Relaxed structures from a DFT study of the reaction Si-O + H2O → Si-OH + H-O of one molecule with one Si-O bond in organosilicate glass (SiCOH) with one methyl group to three Si (modelled as Si30C10O55H30)

They can include metastable forms, forms that only their symmetry keeps from distorting, and reference structures, such as a clean host or a free molecule. Many lattices were held, and may come from another functional. Learned potentials proposed many of the starting structures, and made any amorphous part.

A cell of the film with the gas or its products, at a minimum along the reaction's path (10 C, 32 H, 56 O and 30 Si atoms), relaxed in r2SCAN+rVV10:
128
Lattice="11.9512 -0.0943 0.067 -0.0942 12.1278 0.0674 0.0664 0.0679 11.9111" pbc="T T T"
O 2.466 5.93 0.114
Si 9.512 11.743 0.14
O 8.673 3.628 0.328
O 2.952 10.783 0.293
O 1.267 2.959 0.493
C 7.881 10.994 0.505
Si 8.35 5.196 0.592
H 7.959 9.905 0.586
O 9.76 6.004 0.73
O 3.249 1.217 0.798
O 0.278 6.865 1.186
O 10.585 11.451 1.33
H 7.487 11.378 1.451
Si 2.738 11.88 1.475
Si 11.014 5.818 1.717
O 11.432 4.261 1.774
Si 0.451 3.098 1.865
O 1.17 11.91 1.909
H 6.372 4.878 1.986
C 7.35 5.355 2.118
O 11.517 1.682 2.16
Si 11.694 0.078 2.264
H 7.18 6.408 2.362
H 4.818 11.309 2.662
C 3.751 11.335 2.9
H 4.358 2.599 3.028
H 7.859 4.885 2.967
H 5.547 1.296 3.145
O 1.516 3.285 3.08
H 3.441 10.31 3.135
O 10.599 6.212 3.219
H 10.723 8.788 3.341
H 6.029 2.951 3.506
H 9.024 8.318 3.492
C 5.21 2.228 3.604
H 3.592 11.94 3.795
O 11.228 11.783 3.85
C 9.833 8.876 3.97
H 9.561 9.933 3.999
H 6.113 5.605 4.237
Si 1.71 4.081 4.478
O 3.149 4.815 4.517
O 0.576 5.2 4.615
Si 11.003 5.611 4.66
H 7.657 11.465 4.675
H 5.321 7.037 4.896
O 10.004 4.39 4.983
O 10.861 1.924 5.077
C 5.66 6.023 5.136
Si 11.314 0.373 5.231
H 7.685 9.793 5.28
Si 4.842 2.03 5.395
C 7.547 10.834 5.566
O 0.891 0.465 5.719
O 3.47 1.174 5.68
O 8.369 2.53 5.693
O 1.604 3.038 5.713
Si 4.268 4.986 5.703
O 10.849 6.78 5.727
Si 10.168 8.259 5.672
Si 9.911 3.013 5.796
H 6.438 6.099 5.902
H 6.523 10.958 5.927
O 6.08 1.289 6.144
O 4.717 3.48 6.12
Si 1.986 1.548 6.223
O 11.294 9.238 6.344
O 10.177 11.771 6.281
H 4.56 9.276 6.401
O 8.816 8.118 6.56
Si 7.433 1.858 6.83
Si 8.707 11.401 6.881
O 3.6 5.641 7.018
H 4.237 10.884 7.073
O 10.359 3.19 7.339
H 8.701 8.717 7.322
C 4.441 9.839 7.332
O 8.218 0.623 7.514
O 1.671 9.218 7.525
Si 0.067 9.288 7.705
O 1.99 1.532 7.832
H 5.39 9.798 7.875
O 7.153 2.943 7.975
O 1.262 6.116 8.039
O 8.774 10.29 8.085
H 5.724 6.829 8.165
Si 2.848 6.103 8.344
Si 3.079 9.152 8.343
H 7.477 6.642 8.361
O 11.455 7.925 8.622
O 11.648 10.536 8.584
H 4.283 1.772 8.724
Si 10.842 3.716 8.786
O 10.8 5.336 8.838
O 3.331 7.595 8.759
H 5.577 0.571 8.852
C 6.544 6.883 8.883
O 0.419 3.325 8.995
Si 0.001 6.541 8.965
H 9.131 10.543 8.953
Si 1.213 1.93 9.187
H 6.621 7.919 9.232
C 5.138 1.461 9.323
Si 6.464 2.716 9.439
O 0.105 0.823 9.582
O 3.173 5.124 9.591
O 2.942 9.987 9.733
O 9.891 3.135 9.931
O 6.078 4.211 9.893
Si 11.636 11.304 9.986
H 4.784 1.15 10.308
O 2.351 1.981 10.319
Si 6.339 5.757 10.313
O 7.549 2.108 10.488
O 0.468 6.593 10.51
O 10.149 11.185 10.635
O 0.734 10.756 10.952
Si 8.961 2.567 11.113
Si 3.645 5.223 11.147
Si 2.156 10.014 11.141
O 7.671 5.902 11.218
O 5.026 6.059 11.254
H 7.225 11.3 11.628
O 3.785 3.708 11.73
O 1.889 8.523 11.685
O 9.629 1.291 11.819
Si 2.724 2.488 11.802
Si 1.313 7.03 11.811

A cell of the film after the reaction (10 C, 32 H, 56 O and 30 Si atoms), relaxed in r2SCAN+rVV10:
128
Lattice="11.9512 -0.0943 0.067 -0.0942 12.1278 0.0674 0.0664 0.0679 11.9111" pbc="T T T"
O 2.471 5.926 0.114
Si 9.503 11.739 0.125
O 8.685 3.624 0.321
O 2.956 10.779 0.296
O 1.27 2.976 0.5
C 7.866 10.994 0.47
Si 8.358 5.189 0.593
H 7.945 9.909 0.589
O 9.765 6.001 0.732
O 3.235 1.215 0.801
O 0.283 6.862 1.184
O 10.562 11.452 1.329
H 7.441 11.408 1.39
Si 2.726 11.876 1.475
Si 11.018 5.82 1.721
O 11.431 4.263 1.794
Si 0.45 3.097 1.872
O 1.154 11.896 1.893
H 6.381 4.865 1.987
O 11.515 1.679 2.148
C 7.359 5.34 2.122
Si 11.682 0.074 2.256
H 7.19 6.393 2.371
H 4.794 11.303 2.684
C 3.725 11.338 2.913
H 4.347 2.549 3.015
H 7.869 4.865 2.967
O 1.511 3.272 3.093
H 5.567 1.277 3.155
O 10.607 6.228 3.221
H 3.406 10.317 3.154
H 10.69 8.779 3.351
H 6.009 2.948 3.488
H 8.989 8.32 3.528
C 5.208 2.208 3.598
O 11.224 11.782 3.845
H 3.564 11.952 3.801
C 9.81 8.873 3.994
H 9.547 9.931 4.028
H 6.144 5.587 4.26
Si 1.706 4.076 4.487
O 3.144 4.81 4.522
O 0.572 5.196 4.618
Si 11 5.611 4.659
H 7.663 11.442 4.679
H 5.298 7.026 4.836
O 9.998 4.388 4.962
O 10.866 1.925 5.067
C 5.654 6.031 5.127
Si 11.317 0.373 5.226
H 7.677 9.781 5.313
Si 4.846 2.027 5.392
C 7.549 10.828 5.581
O 0.895 0.464 5.71
O 3.472 1.176 5.687
O 8.373 2.522 5.68
O 1.603 3.038 5.726
Si 4.27 4.985 5.7
O 10.84 6.769 5.736
Si 10.167 8.252 5.691
Si 9.912 3.014 5.782
H 6.407 6.156 5.912
H 6.527 10.967 5.942
O 6.084 1.286 6.142
O 4.731 3.481 6.109
Si 1.985 1.545 6.228
O 11.308 9.23 6.342
O 10.182 11.774 6.28
H 4.582 9.268 6.41
O 8.831 8.115 6.605
Si 7.437 1.86 6.823
Si 8.713 11.406 6.888
O 3.61 5.633 7.022
H 4.253 10.878 7.075
O 10.361 3.199 7.323
C 4.457 9.834 7.339
H 8.721 8.729 7.355
O 8.223 0.63 7.515
O 1.685 9.22 7.523
Si 0.082 9.288 7.703
O 1.985 1.517 7.836
H 5.404 9.796 7.886
O 7.154 2.953 7.96
O 1.27 6.114 8.037
O 8.785 10.304 8.098
H 5.725 6.879 8.188
Si 2.855 6.099 8.345
Si 3.091 9.149 8.345
H 7.476 6.665 8.369
O 11.471 7.928 8.625
O 11.663 10.54 8.577
H 4.28 1.785 8.706
H 5.574 0.586 8.848
Si 10.843 3.72 8.773
O 10.806 5.339 8.829
O 3.338 7.591 8.76
C 6.55 6.913 8.901
O 0.417 3.322 8.984
Si 0.01 6.54 8.962
H 9.144 10.56 8.965
Si 1.209 1.928 9.188
C 5.134 1.479 9.31
H 6.646 7.943 9.262
Si 6.461 2.733 9.423
O 0.102 0.823 9.59
O 3.179 5.12 9.593
O 2.953 9.982 9.736
O 9.888 3.137 9.914
O 6.077 4.231 9.87
Si 11.643 11.3 9.984
H 4.777 1.174 10.297
O 2.345 1.987 10.322
Si 6.342 5.769 10.315
O 7.541 2.125 10.477
O 0.473 6.585 10.509
O 10.155 11.17 10.63
O 0.741 10.753 10.948
Si 8.96 2.569 11.098
Si 3.651 5.219 11.149
Si 2.162 10.009 11.142
O 7.674 5.898 11.223
O 5.03 6.057 11.261
H 7.233 11.271 11.564
O 3.792 3.704 11.731
O 1.892 8.518 11.682
O 9.623 1.285 11.791
Si 2.72 2.491 11.805
Si 1.317 7.025 11.809

A cell of the film after the gas was taken out (10 C, 30 H, 55 O and 30 Si atoms), relaxed in r2SCAN+rVV10:
125
Lattice="11.9512 -0.0943 0.067 -0.0942 12.1278 0.0674 0.0664 0.0679 11.9111" pbc="T T T"
O 2.604 5.885 0.048
Si 2.779 2.395 0.124
Si 9.555 11.755 0.217
O 3.001 10.665 0.336
O 8.789 3.618 0.54
C 7.88 11.068 0.505
Si 8.385 5.199 0.567
O 3.501 1.09 0.756
O 9.752 6.083 0.766
H 7.931 10.024 0.831
O 0.354 6.877 1.195
O 1.853 3.04 1.263
H 7.333 11.641 1.258
O 11.564 4.308 1.397
Si 2.774 11.833 1.433
O 10.529 11.551 1.519
O 1.174 12.06 1.593
Si 11.062 5.815 1.671
H 6.298 4.939 1.796
O 11.54 1.824 2.04
Si 0.473 3.256 2.042
C 7.224 5.502 1.954
H 6.965 6.563 2.028
Si 11.791 0.243 2.202
H 7.663 5.187 2.906
H 4.303 2.594 2.989
H 9.751 8.629 2.986
H 4.582 11.125 2.953
C 3.501 11.283 3.024
H 5.32 1.157 3.158
O 10.658 5.979 3.228
H 11.483 8.516 3.328
H 3.043 10.319 3.276
H 8.653 10.992 3.285
H 6.014 2.76 3.407
H 10.663 10.062 3.481
C 5.119 2.147 3.569
O 0.849 3.644 3.556
C 10.549 8.993 3.641
O 11.783 -0.068 3.786
H 8.111 0.405 3.814
H 5.516 5.962 3.778
H 3.295 11.972 3.847
H 7.043 11.06 4.015
C 8.064 11.455 4.078
O 2.725 5.077 4.704
H 4.808 7.32 4.654
Si 10.582 5.704 4.822
C 5.26 6.33 4.773
Si 1.277 4.391 4.917
O 10.798 2.056 5.082
O 9.639 4.418 5.14
Si 11.419 0.562 5.228
O 0.137 5.483 5.285
H 6.188 6.439 5.344
Si 4.754 2.168 5.37
Si 10.203 8.623 5.405
Si 4.095 5.187 5.595
O 9.957 7.006 5.556
O 3.311 1.505 5.769
O 4.748 3.721 5.845
Si 8.746 11.113 5.759
O 8.313 2.238 5.856
Si 9.746 2.986 5.894
O 0.816 0.731 6.045
O 8.918 9.492 5.969
O 10.236 11.738 5.988
O 1.404 3.319 6.122
O 5.87 1.336 6.201
H 4.462 9.005 6.343
O 11.502 9.021 6.299
Si 1.911 1.829 6.51
Si 7.369 1.296 6.796
O 7.783 11.872 6.844
H 4.289 10.662 6.944
O 3.692 5.736 7.056
C 4.459 9.622 7.246
O 10.251 3.17 7.415
Si 0.069 9.207 7.748
O 1.683 9.255 7.716
H 5.452 9.56 7.702
H 5.854 6.759 8.034
O 2.066 1.755 8.118
O 1.265 6.018 8.055
H 7.615 6.593 8.183
O 7.428 1.903 8.277
Si 2.85 6.05 8.37
Si 3.148 9.078 8.405
O 11.439 10.423 8.556
C 6.688 6.781 8.738
O 11.482 7.834 8.655
H 5.073 0.572 8.931
Si 10.679 3.704 8.876
O 10.747 5.323 8.868
O 3.287 7.521 8.883
Si 0.015 6.452 9.001
H 4.136 2.044 9.169
O 0.211 3.282 9.202
H 6.755 7.787 9.163
Si 1.092 1.948 9.403
O 6.355 4.043 9.437
O 0.071 0.712 9.512
Si 6.534 2.424 9.54
O 3.173 4.981 9.541
C 4.974 1.465 9.557
O 3.212 9.936 9.783
O 9.62 3.21 9.967
Si 11.621 11.194 9.958
Si 6.508 5.538 10.073
O 0.511 6.469 10.541
H 4.736 1.125 10.568
O 1.974 2.045 10.742
O 0.88 10.66 10.749
O 10.274 11.084 10.834
O 7.411 2.124 10.882
O 7.806 5.651 11.043
O 5.191 5.815 11.026
Si 3.738 5.115 11.061
Si 2.275 9.939 11.1
Si 8.914 2.579 11.276
H 7.372 11.171 11.485
O 3.918 3.61 11.647
O 1.959 8.447 11.614
O 9.717 1.293 11.787
Si 1.398 6.957 11.802

A cell of the film with the gas or its products, at a minimum along the reaction's path (10 C, 32 H, 56 O and 30 Si atoms), relaxed in r2SCAN+rVV10:
128
Lattice="11.9512 -0.0943 0.067 -0.0942 12.1278 0.0674 0.0664 0.0679 11.9111" pbc="T T T"
Si 2.766 2.354 0.156
O 2.601 5.866 0.192
Si 9.618 11.794 0.248
O 2.999 10.627 0.364
C 7.902 11.196 0.489
O 8.816 3.563 0.598
Si 8.389 5.132 0.708
O 3.454 1.054 0.834
H 7.909 10.161 0.849
O 9.729 6.057 0.893
O 1.794 3.008 1.247
O 0.328 6.869 1.24
H 7.363 11.812 1.215
O 11.546 4.293 1.498
Si 2.731 11.78 1.471
O 10.494 11.546 1.612
O 1.127 12.013 1.599
Si 11.057 5.804 1.765
H 6.314 4.829 1.974
Si 0.472 3.239 2.113
C 7.253 5.369 2.134
O 11.544 1.805 2.174
Si 11.78 0.215 2.277
H 7.017 6.431 2.256
H 4.361 2.377 2.838
H 4.467 10.959 3.025
H 5.301 0.902 3.119
H 7.701 5.008 3.067
H 9.734 8.583 3.069
C 3.398 11.186 3.073
H 6.072 2.482 3.254
O 10.686 5.984 3.326
H 2.872 10.251 3.303
H 11.472 8.516 3.395
H 8.631 10.96 3.363
C 5.146 1.927 3.453
H 10.612 10.042 3.545
O 0.917 3.655 3.604
C 10.529 8.972 3.714
H 8.108 0.381 3.894
H 5.319 6.448 3.878
H 3.217 11.879 3.899
O 11.716 12.008 3.924
H 7.034 11.048 4.125
C 8.06 11.433 4.165
O 2.701 5.171 4.781
Si 10.576 5.69 4.912
Si 1.29 4.408 4.978
C 5.182 6.532 4.959
O 10.816 2.037 5.122
Si 4.804 2.121 5.248
O 9.641 4.395 5.209
H 4.713 7.499 5.165
Si 11.435 0.542 5.282
O 0.125 5.456 5.379
H 6.17 6.523 5.431
O 4.865 3.737 5.469
Si 10.207 8.604 5.483
Si 4.127 5.17 5.576
O 9.945 6.988 5.644
O 3.337 1.539 5.716
Si 8.756 11.105 5.844
O 8.337 2.216 5.942
Si 9.764 2.956 5.952
O 0.845 0.729 6.083
O 5.917 1.283 6.071
O 8.94 9.485 6.067
O 10.252 11.732 6.058
O 1.444 3.321 6.17
H 4.343 9.588 6.214
O 11.533 8.974 6.352
Si 1.958 1.822 6.5
Si 7.337 1.279 6.831
O 7.792 11.863 6.928
O 3.783 5.348 7.166
C 4.454 9.93 7.247
H 4.316 11.017 7.248
O 10.296 3.128 7.466
H 5.48 9.724 7.568
Si 0.11 9.208 7.793
O 1.723 9.307 7.761
H 4.56 3.748 8.011
O 2.143 1.715 8.123
O 4.675 2.79 8.111
O 1.379 6.077 8.074
H 5.914 6.425 8.074
O 7.278 1.891 8.303
H 7.663 6.284 8.323
H 3.806 2.45 8.382
Si 2.966 6.043 8.364
Si 3.229 9.136 8.355
O 3.518 7.543 8.572
O 11.427 10.415 8.573
O 11.579 7.844 8.746
O 10.859 5.325 8.811
C 6.712 6.526 8.812
Si 10.766 3.711 8.891
Si 0.112 6.448 9.028
H 6.759 7.575 9.122
O 0.303 3.273 9.193
Si 1.138 1.914 9.402
O 0.098 0.698 9.492
H 5.727 0.01 9.735
Si 6.495 2.262 9.69
O 3.219 5.112 9.658
H 4.269 0.991 9.751
O 6.31 3.887 9.816
O 3.306 9.808 9.834
O 9.738 3.296 10.038
Si 11.659 11.181 9.97
C 5.286 0.935 10.135
Si 6.503 5.43 10.27
O 0.564 6.383 10.582
O 2.043 1.982 10.726
O 0.968 10.651 10.686
O 7.618 1.974 10.866
O 10.359 11.065 10.909
Si 2.317 9.886 11.107
H 5.248 0.813 11.218
Si 3.746 5.125 11.194
O 7.801 5.65 11.213
O 5.201 5.816 11.212
Si 9.04 2.565 11.3
H 7.418 11.296 11.457
O 1.941 8.406 11.624
O 3.895 3.585 11.698
O 9.938 1.324 11.794
Si 1.392 6.919 11.866

A cell of the film with the gas or its products, at a minimum along the reaction's path (10 C, 32 H, 56 O and 30 Si atoms), relaxed in r2SCAN+rVV10:
128
Lattice="11.9512 -0.0943 0.067 -0.0942 12.1278 0.0674 0.0664 0.0679 11.9111" pbc="T T T"
O 8.969 1.129 0.123
Si 1.26 6.896 0.123
O 1.948 8.351 0.131
C 8.295 10.451 0.141
O 2.938 10.782 0.236
Si 9.55 11.786 0.162
O 2.449 5.807 0.317
H 8.768 9.469 0.254
O 8.578 3.702 0.446
Si 8.184 5.28 0.558
O 1.499 2.923 0.694
O 3.458 1.158 0.846
O 9.577 6.132 0.769
H 7.556 10.572 0.939
O 11.373 4.29 1.244
O 0.171 6.85 1.329
Si 2.707 11.869 1.415
O 10.481 11.622 1.495
O 1.108 12.114 1.543
Si 10.863 5.762 1.662
Si 0.4 3.28 1.798
H 6.133 4.977 1.867
C 7.066 5.536 1.997
O 11.468 1.866 2.12
H 6.811 6.595 2.108
Si 11.743 0.282 2.203
H 4.739 2.407 2.724
H 7.544 5.201 2.924
H 10.002 8.565 2.921
H 4.472 10.985 2.879
C 3.409 11.221 2.978
H 5.579 0.896 3.092
H 8.869 10.912 3.13
O 1.092 3.797 3.164
O 10.41 5.768 3.209
H 2.884 10.286 3.208
H 6.397 2.444 3.33
C 5.434 1.927 3.42
H 11.685 8.292 3.39
H 10.995 9.906 3.514
H 8.399 0.363 3.627
C 10.777 8.846 3.643
H 7.231 11.087 3.781
H 3.272 11.9 3.823
O 11.682 12.026 3.836
C 8.272 11.413 3.893
H 5.657 6.435 4.394
Si 1.372 4.403 4.639
O 2.811 5.139 4.647
Si 10.552 5.572 4.807
O 0.178 5.418 5.056
Si 11.463 0.476 5.245
O 10.825 1.966 5.17
Si 4.883 2.085 5.162
O 9.679 4.304 5.303
O 3.387 1.463 5.449
C 5.22 6.483 5.396
Si 10.25 8.495 5.367
O 4.861 3.661 5.535
O 9.98 6.892 5.541
H 4.693 7.436 5.492
Si 8.819 11.003 5.606
O 1.42 3.213 5.731
Si 4.086 5.079 5.687
O 8.928 9.381 5.782
O 0.91 0.649 6
O 8.368 2.132 6.044
Si 9.803 2.874 6.045
O 10.293 11.619 5.992
H 6.029 6.465 6.134
O 5.885 1.275 6.151
Si 2.022 1.81 6.243
H 3.909 9.569 6.215
O 11.433 8.913 6.395
O 7.751 11.678 6.634
Si 7.362 1.088 6.775
O 3.471 5.063 7.191
C 4.071 9.912 7.242
H 3.796 10.972 7.274
H 5.14 9.835 7.461
O 10.356 3.054 7.55
O 2.335 1.932 7.835
Si 11.816 8.922 7.95
O 1.47 9.063 7.963
O 1.222 5.94 8.202
O 7.339 1.391 8.348
Si 2.83 5.88 8.404
Si 3.02 8.96 8.407
O 3.429 7.384 8.47
H 4.373 2.76 8.666
O 11.234 7.583 8.665
O 11.216 10.219 8.717
H 5.822 4.631 8.875
O 6.081 5.576 8.89
O 5.27 2.955 8.973
Si 10.783 3.424 9.065
O 0.833 0.292 9.189
Si 1.462 1.772 9.202
Si 11.934 6.245 9.237
H 4.548 0.021 9.336
O 0.294 2.878 9.293
O 10.879 5.028 9.261
H 5.702 8.517 9.285
Si 6.266 1.766 9.515
H 7.447 8.368 9.552
O 3.108 5.079 9.779
O 3.139 9.559 9.916
Si 11.78 11.137 9.924
C 5.369 0.248 10.025
C 6.461 8.156 9.979
O 9.7 2.838 10.089
H 5.953 11.516 10.077
Si 6.285 6.357 10.293
O 2.513 1.938 10.414
O 0.553 6.667 10.648
O 7.142 2.443 10.696
O 10.559 11.769 10.75
O 0.747 10.322 10.828
H 6.362 8.718 10.913
H 4.943 0.324 11.026
O 7.617 5.838 11.072
H 7.833 10.521 11.095
Si 2.223 9.793 11.223
Si 8.643 2.571 11.283
Si 3.667 5.198 11.296
O 5.021 6.06 11.319
O 3.943 3.684 11.831
Si 2.898 2.451 11.901

A cell of the film after the reaction (10 C, 32 H, 56 O and 30 Si atoms), relaxed in r2SCAN+rVV10:
128
Lattice="11.9512 -0.0943 0.067 -0.0942 12.1278 0.0674 0.0664 0.0679 11.9111" pbc="T T T"
O 9.009 1.16 0.107
Si 1.278 6.894 0.101
O 1.974 8.345 0.088
C 8.25 10.511 0.153
O 2.94 10.784 0.215
Si 9.551 11.801 0.152
O 2.461 5.802 0.307
H 8.686 9.511 0.252
O 8.595 3.723 0.422
Si 8.204 5.299 0.541
O 1.52 2.929 0.703
O 3.469 1.155 0.834
O 9.599 6.145 0.753
H 7.533 10.66 0.965
O 11.393 4.3 1.234
O 0.192 6.862 1.311
Si 2.71 11.868 1.397
O 10.487 11.628 1.479
O 1.112 12.121 1.52
Si 10.884 5.774 1.648
Si 0.412 3.287 1.796
H 6.159 4.978 1.855
C 7.086 5.547 1.983
O 11.477 1.873 2.109
H 6.819 6.603 2.094
Si 11.75 0.288 2.187
H 4.74 2.4 2.712
H 7.57 5.217 2.909
H 9.991 8.597 2.902
H 4.464 10.975 2.871
C 3.4 11.212 2.962
H 5.571 0.885 3.084
H 8.871 10.918 3.12
O 1.094 3.803 3.167
O 10.432 5.782 3.196
H 2.873 10.276 3.185
H 6.4 2.429 3.313
C 5.434 1.918 3.407
H 11.671 8.285 3.361
H 11.014 9.911 3.505
H 8.401 0.37 3.617
C 10.774 8.855 3.624
H 7.234 11.092 3.773
H 3.257 11.888 3.809
O 11.694 12.029 3.82
C 8.275 11.419 3.884
H 5.678 6.425 4.371
Si 1.377 4.411 4.641
O 2.815 5.15 4.647
Si 10.56 5.581 4.793
O 10.833 1.97 5.146
O 0.183 5.426 5.058
Si 11.47 0.481 5.227
Si 4.888 2.086 5.15
O 9.684 4.309 5.278
Si 10.252 8.501 5.348
O 3.392 1.467 5.444
C 5.238 6.484 5.371
O 4.869 3.664 5.515
O 9.98 6.898 5.524
H 4.713 7.439 5.457
Si 8.825 11.01 5.595
O 1.429 3.221 5.733
Si 4.101 5.085 5.673
O 8.933 9.388 5.772
O 0.914 0.656 5.987
O 8.377 2.139 6.023
Si 9.812 2.88 6.02
O 10.301 11.624 5.975
O 5.893 1.281 6.14
H 6.044 6.47 6.112
Si 2.028 1.814 6.239
H 3.959 9.561 6.191
O 11.441 8.918 6.368
O 7.762 11.687 6.627
Si 7.371 1.097 6.761
O 3.505 5.072 7.186
C 4.117 9.902 7.22
H 3.869 10.97 7.246
O 10.371 3.059 7.523
H 5.181 9.798 7.451
O 2.338 1.928 7.831
Si 11.84 8.931 7.919
O 1.495 9.08 7.91
O 1.247 5.938 8.187
O 7.351 1.411 8.333
Si 2.855 5.889 8.395
Si 3.038 8.973 8.376
O 3.44 7.397 8.463
O 11.269 7.594 8.645
H 4.402 2.822 8.652
O 11.237 10.227 8.687
H 5.847 4.691 8.856
O 6.089 5.641 8.882
O 5.303 3.003 8.957
Si 10.792 3.437 9.037
Si 0.004 6.343 9.147
O 0.825 0.305 9.197
Si 1.463 1.78 9.197
O 10.889 5.042 9.223
H 4.524 0.083 9.296
O 0.301 2.893 9.278
Si 6.276 1.793 9.496
H 7.385 8.435 9.531
H 5.62 8.6 9.46
O 3.136 5.089 9.77
O 3.14 9.59 9.879
Si 11.779 11.135 9.911
C 5.352 0.283 9.985
C 6.447 8.2 10.045
H 5.92 11.539 10.019
O 9.703 2.86 10.058
Si 6.294 6.391 10.302
O 2.512 1.948 10.41
O 0.565 6.654 10.632
O 7.155 2.445 10.689
O 10.543 11.741 10.732
O 0.747 10.317 10.813
H 4.933 0.349 10.989
H 6.45 8.712 11.012
O 7.636 5.864 11.057
H 7.77 10.608 11.118
Si 2.23 9.798 11.195
Si 8.66 2.59 11.262
Si 3.686 5.198 11.29
O 5.04 6.058 11.329
O 3.959 3.682 11.821
Si 2.909 2.453 11.896

A cell of the film after the gas was taken out (10 C, 30 H, 55 O and 30 Si atoms), relaxed in r2SCAN+rVV10:
125
Lattice="11.9512 -0.0943 0.067 -0.0942 12.1278 0.0674 0.0664 0.0679 11.9111" pbc="T T T"
O 2.657 5.847 0.104
Si 2.809 2.359 0.194
Si 9.582 11.723 0.293
O 3.032 10.624 0.407
O 8.817 3.586 0.606
Si 8.43 5.172 0.615
C 7.9 11.057 0.591
O 3.529 1.05 0.821
O 9.806 6.043 0.813
H 7.937 10.018 0.937
O 1.902 3.011 1.345
O 0.406 6.826 1.268
H 7.359 11.651 1.333
O 11.601 4.262 1.47
Si 2.812 11.791 1.505
O 10.562 11.513 1.59
Si 11.105 5.772 1.733
O 1.212 12.004 1.683
H 6.33 4.961 1.831
C 7.269 5.502 1.996
O 11.586 1.779 2.099
Si 0.514 3.213 2.115
H 7.034 6.569 2.075
Si 11.827 0.198 2.276
H 7.696 5.173 2.949
H 9.799 8.592 3.048
H 4.648 11.109 2.999
H 4.331 2.613 3.092
C 3.566 11.249 3.087
H 5.332 1.163 3.237
O 10.687 5.939 3.286
H 3.126 10.278 3.346
H 8.691 10.958 3.342
H 11.527 8.477 3.406
H 6.042 2.752 3.521
O 0.875 3.59 3.635
H 10.706 10.024 3.555
C 5.139 2.146 3.667
C 10.591 8.954 3.712
H 5.564 5.836 3.837
H 8.142 0.368 3.872
H 3.359 11.936 3.912
O 11.713 12.024 3.929
H 7.075 11.02 4.06
C 8.095 11.417 4.132
H 4.858 7.238 4.64
O 2.742 5.034 4.778
C 5.296 6.249 4.811
Si 10.599 5.66 4.88
Si 1.295 4.346 4.993
O 10.812 2.015 5.154
O 9.654 4.374 5.192
Si 11.437 0.523 5.302
O 0.151 5.436 5.352
H 6.217 6.373 5.391
Si 4.766 2.138 5.467
Si 10.225 8.579 5.471
O 9.972 6.962 5.612
Si 4.111 5.152 5.667
O 3.325 1.46 5.848
Si 8.766 11.069 5.816
O 8.328 2.198 5.931
Si 9.76 2.949 5.96
O 4.739 3.684 5.97
O 8.934 9.448 6.024
O 0.829 0.694 6.125
O 10.254 11.694 6.056
O 1.423 3.279 6.204
O 5.884 1.306 6.293
O 11.513 8.971 6.381
H 4.563 8.891 6.472
Si 1.927 1.787 6.59
Si 7.391 1.249 6.869
H 4.263 10.577 6.928
O 7.795 11.823 6.897
O 3.717 5.762 7.107
C 4.484 9.578 7.321
O 10.267 3.148 7.479
Si 0.092 9.166 7.825
O 1.706 9.22 7.778
H 5.46 9.617 7.815
O 1.293 5.977 8.125
H 5.896 6.69 8.072
O 2.084 1.71 8.198
H 7.66 6.567 8.243
O 7.466 1.833 8.359
Si 2.88 6.027 8.436
Si 3.166 9.047 8.477
O 11.463 10.383 8.634
O 11.518 7.796 8.744
C 6.722 6.733 8.786
Si 10.698 3.669 8.943
O 10.774 5.287 8.945
H 5.085 0.542 8.987
O 3.298 7.495 8.973
Si 0.048 6.409 9.079
H 6.76 7.742 9.209
H 4.162 2.017 9.256
O 0.226 3.238 9.27
Si 1.108 1.907 9.482
O 6.404 3.993 9.491
O 0.089 0.669 9.596
C 5 1.427 9.627
Si 6.568 2.374 9.612
O 3.224 4.946 9.59
O 3.224 9.916 9.849
O 9.636 3.172 10.031
Si 11.64 11.151 10.039
Si 6.555 5.492 10.123
H 4.769 1.074 10.635
O 0.553 6.416 10.615
O 1.986 2.013 10.823
O 0.895 10.617 10.836
O 10.289 11.041 10.911
O 7.438 2.079 10.96
Si 3.784 5.072 11.113
O 7.859 5.614 11.086
O 5.242 5.762 11.083
Si 2.298 9.903 11.173
Si 8.941 2.542 11.347
H 7.394 11.151 11.57
O 3.951 3.565 11.699
O 1.993 8.406 11.68
O 9.753 1.26 11.856
Si 1.444 6.912 11.869
